Relaxed crystal structures

ZrWC2 (P4/mmm), relaxed in r2SCAN:
{"group": "P4/mmm", "cell": {"a": 3.201, "c": 4.487}, "sites": [["Zr", "1a", 0, 0, 0], ["W", "1d", 0.5, 0.5, 0.5], ["C", "1c", 0.5, 0.5, 0], ["C", "1b", 0, 0, 0.5]]}

Zr2TaW2C3 (I4/mmm), relaxed in r2SCAN:
{"group": "I4/mmm", "cell": {"a": 3.299, "c": 19.747}, "sites": [["Ta", "2a", 0, 0, 0], ["C", "2b", 0, 0, 0.5], ["Zr", "4e", 0, 0, 0.3872], ["C", "4e", 0, 0, 0.1128], ["W", "4e", 0, 0, 0.2188]]}

Zr2TaW3C3 (P4/mmm), relaxed in r2SCAN:
{"group": "P4/mmm", "cell": {"a": 3.275, "c": 11.489}, "sites": [["Ta", "1a", 0, 0, 0], ["C", "1c", 0.5, 0.5, 0], ["Zr", "2h", 0.5, 0.5, 0.1961], ["C", "2g", 0, 0, 0.1931], ["W", "2g", 0, 0, 0.3741], ["W", "1d", 0.5, 0.5, 0.5]]}

Zr2Ta2CuC3 (P63/mmc), relaxed in r2SCAN:
{"group": "P6_3/mmc", "cell": {"a": 3.246, "c": 23.534}, "sites": [["Zr", "4f", "1/3", "2/3", 0.0564], ["Ta", "4e", 0, 0, 0.1668], ["Cu", "2c", "1/3", "2/3", 0.25], ["C", "2a", 0, 0, 0], ["C", "4f", "2/3", "1/3", 0.1212]]}

Zr2TaCu2C3 (I4/mmm), relaxed in r2SCAN:
{"group": "I4/mmm", "cell": {"a": 3.238, "c": 18.995}, "sites": [["Ta", "2a", 0, 0, 0], ["C", "2b", 0, 0, 0.5], ["Zr", "4e", 0, 0, 0.3787], ["C", "4e", 0, 0, 0.1144], ["Cu", "4e", 0, 0, 0.2203]]}

Zr2TaTc2C3 (I4/mmm), relaxed in r2SCAN:
{"group": "I4/mmm", "cell": {"a": 3.227, "c": 19.797}, "sites": [["Ta", "2a", 0, 0, 0], ["C", "2b", 0, 0, 0.5], ["Zr", "4e", 0, 0, 0.3843], ["C", "4e", 0, 0, 0.1112], ["Tc", "4e", 0, 0, 0.2173]]}

Zr2TaTc4C3 (I4/mmm), relaxed in r2SCAN:
{"group": "I4/mmm", "cell": {"a": 3.205, "c": 25.76}, "sites": [["Ta", "2a", 0, 0, 0], ["C", "2b", 0, 0, 0.5], ["Zr", "4e", 0, 0, 0.4104], ["C", "4e", 0, 0, 0.0854], ["Tc", "4e", 0, 0, 0.1676], ["Tc", "4e", 0, 0, 0.2838]]}

Zr3TaTc4C4 (Pma2), relaxed in r2SCAN:
{"group": "Pma2", "cell": {"a": 4.556, "b": 4.594, "c": 15.141}, "sites": [["Zr", "2c", 0.25, 0.251, 0], ["C", "2c", 0.25, 0.7512, 0.0064], ["Ta", "2c", 0.25, 0.7498, 0.1511], ["C", "2c", 0.25, 0.2502, 0.1508], ["Zr", "2c", 0.25, 0.2499, 0.3036], ["C", "2c", 0.25, 0.7498, 0.2989], ["Zr", "2c", 0.25, 0.7519, 0.4582], ["C", "2c", 0.25, 0.2519, 0.4566], ["Tc", "2c", 0.25, 0.2807, 0.593], ["Tc", "2c", 0.25, 0.7877, 0.6737], ["Tc", "2c", 0.25, 0.2815, 0.7855], ["Tc", "2c", 0.25, 0.772, 0.8679]]}

Zr3TaMoTc3C4 (P4mm), relaxed in r2SCAN:
{"group": "P4mm", "cell": {"a": 3.229, "c": 15.314}, "sites": [["Zr", "1a", 0, 0, 0], ["Zr", "1a", 0, 0, 0.3014], ["Zr", "1b", 0.5, 0.5, 0.4543], ["Ta", "1b", 0.5, 0.5, 0.1498], ["Mo", "1b", 0.5, 0.5, 0.6723], ["Tc", "1a", 0, 0, 0.5888], ["Tc", "1a", 0, 0, 0.7855], ["Tc", "1b", 0.5, 0.5, 0.8694], ["C", "1a", 0, 0, 0.1496], ["C", "1a", 0, 0, 0.4517], ["C", "1b", 0.5, 0.5, 0.007], ["C", "1b", 0.5, 0.5, 0.296]]}

Zr6Ta2WTc7C8 (Pmm2), relaxed in r2SCAN:
{"group": "Pmm2", "cell": {"a": 4.557, "b": 4.558, "c": 15.303}, "sites": [["Zr", "1a", 0, 0, 0], ["Zr", "1a", 0, 0, 0.304], ["Zr", "1b", 0, 0.5, 0.1517], ["Zr", "1b", 0, 0.5, 0.4561], ["Zr", "1c", 0.5, 0, 0.455], ["Zr", "1d", 0.5, 0.5, 0.0003], ["Ta", "1c", 0.5, 0, 0.1511], ["Ta", "1d", 0.5, 0.5, 0.305], ["W", "1c", 0.5, 0, 0.6748], ["Tc", "1a", 0, 0, 0.5891], ["Tc", "1a", 0, 0, 0.7848], ["Tc", "1b", 0, 0.5, 0.6687], ["Tc", "1b", 0, 0.5, 0.867], ["Tc", "1c", 0.5, 0, 0.8704], ["Tc", "1d", 0.5, 0.5, 0.5874], ["Tc", "1d", 0.5, 0.5, 0.7845], ["C", "1a", 0, 0, 0.152], ["C", "1a", 0, 0, 0.4522], ["C", "1b", 0, 0.5, 0.0031], ["C", "1b", 0, 0.5, 0.3037], ["C", "1c", 0.5, 0, 0.0076], ["C", "1c", 0.5, 0, 0.3004], ["C", "1d", 0.5, 0.5, 0.1555], ["C", "1d", 0.5, 0.5, 0.448]]}

Zr3TaTc4C4 (Pma2), relaxed in PBEsol:
{"group": "Pma2", "cell": {"a": 4.525, "b": 4.574, "c": 14.999}, "sites": [["Zr", "2c", 0.25, 0.2518, 0], ["C", "2c", 0.25, 0.7522, 0.005], ["Ta", "2c", 0.25, 0.75, 0.1513], ["C", "2c", 0.25, 0.2501, 0.1506], ["Zr", "2c", 0.25, 0.25, 0.3032], ["C", "2c", 0.25, 0.7497, 0.2996], ["Zr", "2c", 0.25, 0.7529, 0.4574], ["C", "2c", 0.25, 0.2529, 0.4574], ["Tc", "2c", 0.25, 0.29, 0.593], ["Tc", "2c", 0.25, 0.7966, 0.6746], ["Tc", "2c", 0.25, 0.2903, 0.7836], ["Tc", "2c", 0.25, 0.7794, 0.8671]]}

Zr3TaW2TcNiC4 (P4mm), relaxed in PBEsol:
{"group": "P4mm", "cell": {"a": 3.218, "c": 14.93}, "sites": [["Zr", "1a", 0, 0, 0], ["Zr", "1a", 0, 0, 0.3045], ["Zr", "1b", 0.5, 0.5, 0.4598], ["Ta", "1b", 0.5, 0.5, 0.1515], ["Ni", "1a", 0, 0, 0.5843], ["W", "1b", 0.5, 0.5, 0.6693], ["W", "1a", 0, 0, 0.7742], ["Tc", "1b", 0.5, 0.5, 0.866], ["C", "1a", 0, 0, 0.1514], ["C", "1a", 0, 0, 0.4578], ["C", "1b", 0.5, 0.5, 0.0065], ["C", "1b", 0.5, 0.5, 0.302]]}

Zr4TaW2Tc3C5 (P4/mmm), relaxed in r2SCAN:
{"group": "P4/mmm", "cell": {"a": 3.23, "c": 19.34}, "sites": [["Ta", "1a", 0, 0, 0], ["C", "1c", 0.5, 0.5, 0], ["Zr", "2h", 0.5, 0.5, 0.1203], ["C", "2g", 0, 0, 0.1152], ["Zr", "2g", 0, 0, 0.241], ["C", "2h", 0.5, 0.5, 0.2387], ["Tc", "2h", 0.5, 0.5, 0.3474], ["W", "2g", 0, 0, 0.4172], ["Tc", "1d", 0.5, 0.5, 0.5]]}

Zr4TaWTc4C5 (Pma2), relaxed in PBEsol:
{"group": "Pma2", "cell": {"a": 4.536, "b": 4.568, "c": 18.961}, "sites": [["Ta", "2c", 0.25, 0.2498, 0], ["C", "2c", 0.25, 0.7501, -0.0001], ["Zr", "2c", 0.25, 0.7501, 0.1211], ["Zr", "2c", 0.25, 0.75, 0.8792], ["C", "2c", 0.25, 0.25, 0.1171], ["C", "2c", 0.25, 0.25, 0.883], ["Zr", "2c", 0.25, 0.2497, 0.2429], ["Zr", "2c", 0.25, 0.2528, 0.7575], ["C", "2c", 0.25, 0.75, 0.2415], ["C", "2c", 0.25, 0.7527, 0.7574], ["Tc", "2c", 0.25, 0.7505, 0.3504], ["W", "2c", 0.25, 0.2568, 0.4221], ["Tc", "2c", 0.25, 0.7825, 0.5027], ["Tc", "2c", 0.25, 0.2979, 0.5838], ["Tc", "2c", 0.25, 0.7927, 0.6509]]}

Zr4TaWTc4C5 (Pmmn), relaxed in r2SCAN:
{"group": "Pmmn", "origin": 2, "cell": {"a": 4.563, "b": 4.563, "c": 19.227}, "sites": [["Zr", "2a", 0.25, 0.25, 0], ["Zr", "2a", 0.25, 0.25, 0.2429], ["Zr", "2a", 0.25, 0.25, 0.7574], ["Zr", "2b", 0.25, 0.75, 0.8776], ["Ta", "2b", 0.25, 0.75, 0.1228], ["W", "2a", 0.25, 0.25, 0.5802], ["Tc", "2a", 0.25, 0.25, 0.415], ["Tc", "2b", 0.25, 0.75, 0.3475], ["Tc", "2b", 0.25, 0.75, 0.4996], ["Tc", "2b", 0.25, 0.75, 0.6511], ["C", "2a", 0.25, 0.25, 0.1215], ["C", "2a", 0.25, 0.25, 0.8783], ["C", "2b", 0.25, 0.75, 0.0032], ["C", "2b", 0.25, 0.75, 0.2372], ["C", "2b", 0.25, 0.75, 0.7599]]}

Zr4TaWTc4C5 (P4mm), relaxed in r2SCAN:
{"group": "P4mm", "cell": {"a": 4.562, "c": 19.236}, "sites": [["Zr", "1a", 0, 0, 0], ["Zr", "1b", 0.5, 0.5, 0.2447], ["Zr", "2c", 0.5, 0, 0.1223], ["Zr", "2c", 0.5, 0, 0.3647], ["Zr", "2c", 0.5, 0, 0.8793], ["Ta", "1a", 0, 0, 0.2453], ["Ta", "1b", 0.5, 0.5, 0.9996], ["W", "2c", 0.5, 0, 0.5417], ["Tc", "1a", 0, 0, 0.4697], ["Tc", "1a", 0, 0, 0.6219], ["Tc", "1a", 0, 0, 0.7736], ["Tc", "1b", 0.5, 0.5, 0.471], ["Tc", "1b", 0.5, 0.5, 0.6226], ["Tc", "1b", 0.5, 0.5, 0.7751], ["Tc", "2c", 0.5, 0, 0.7072], ["C", "1a", 0, 0, 0.1247], ["C", "1a", 0, 0, 0.3588], ["C", "1a", 0, 0, 0.8816], ["C", "1b", 0.5, 0.5, 0.1183], ["C", "1b", 0.5, 0.5, 0.3618], ["C", "1b", 0.5, 0.5, 0.8846], ["C", "2c", 0.5, 0, 0.0004], ["C", "2c", 0.5, 0, 0.2436]]}

Zr4TaWTc4C5 (P4mm), relaxed in r2SCAN:
{"group": "P4mm", "cell": {"a": 3.227, "c": 19.251}, "sites": [["Zr", "1a", 0, 0, 0], ["Zr", "1a", 0, 0, 0.4843], ["Zr", "1b", 0.5, 0.5, 0.1213], ["Zr", "1b", 0.5, 0.5, 0.3627], ["Ta", "1a", 0, 0, 0.2418], ["W", "1a", 0, 0, 0.8224], ["Tc", "1a", 0, 0, 0.657], ["Tc", "1b", 0.5, 0.5, 0.5899], ["Tc", "1b", 0.5, 0.5, 0.7419], ["Tc", "1b", 0.5, 0.5, 0.8936], ["C", "1a", 0, 0, 0.1266], ["C", "1a", 0, 0, 0.3581], ["C", "1b", 0.5, 0.5, 0.0027], ["C", "1b", 0.5, 0.5, 0.2423], ["C", "1b", 0.5, 0.5, 0.4822]]}
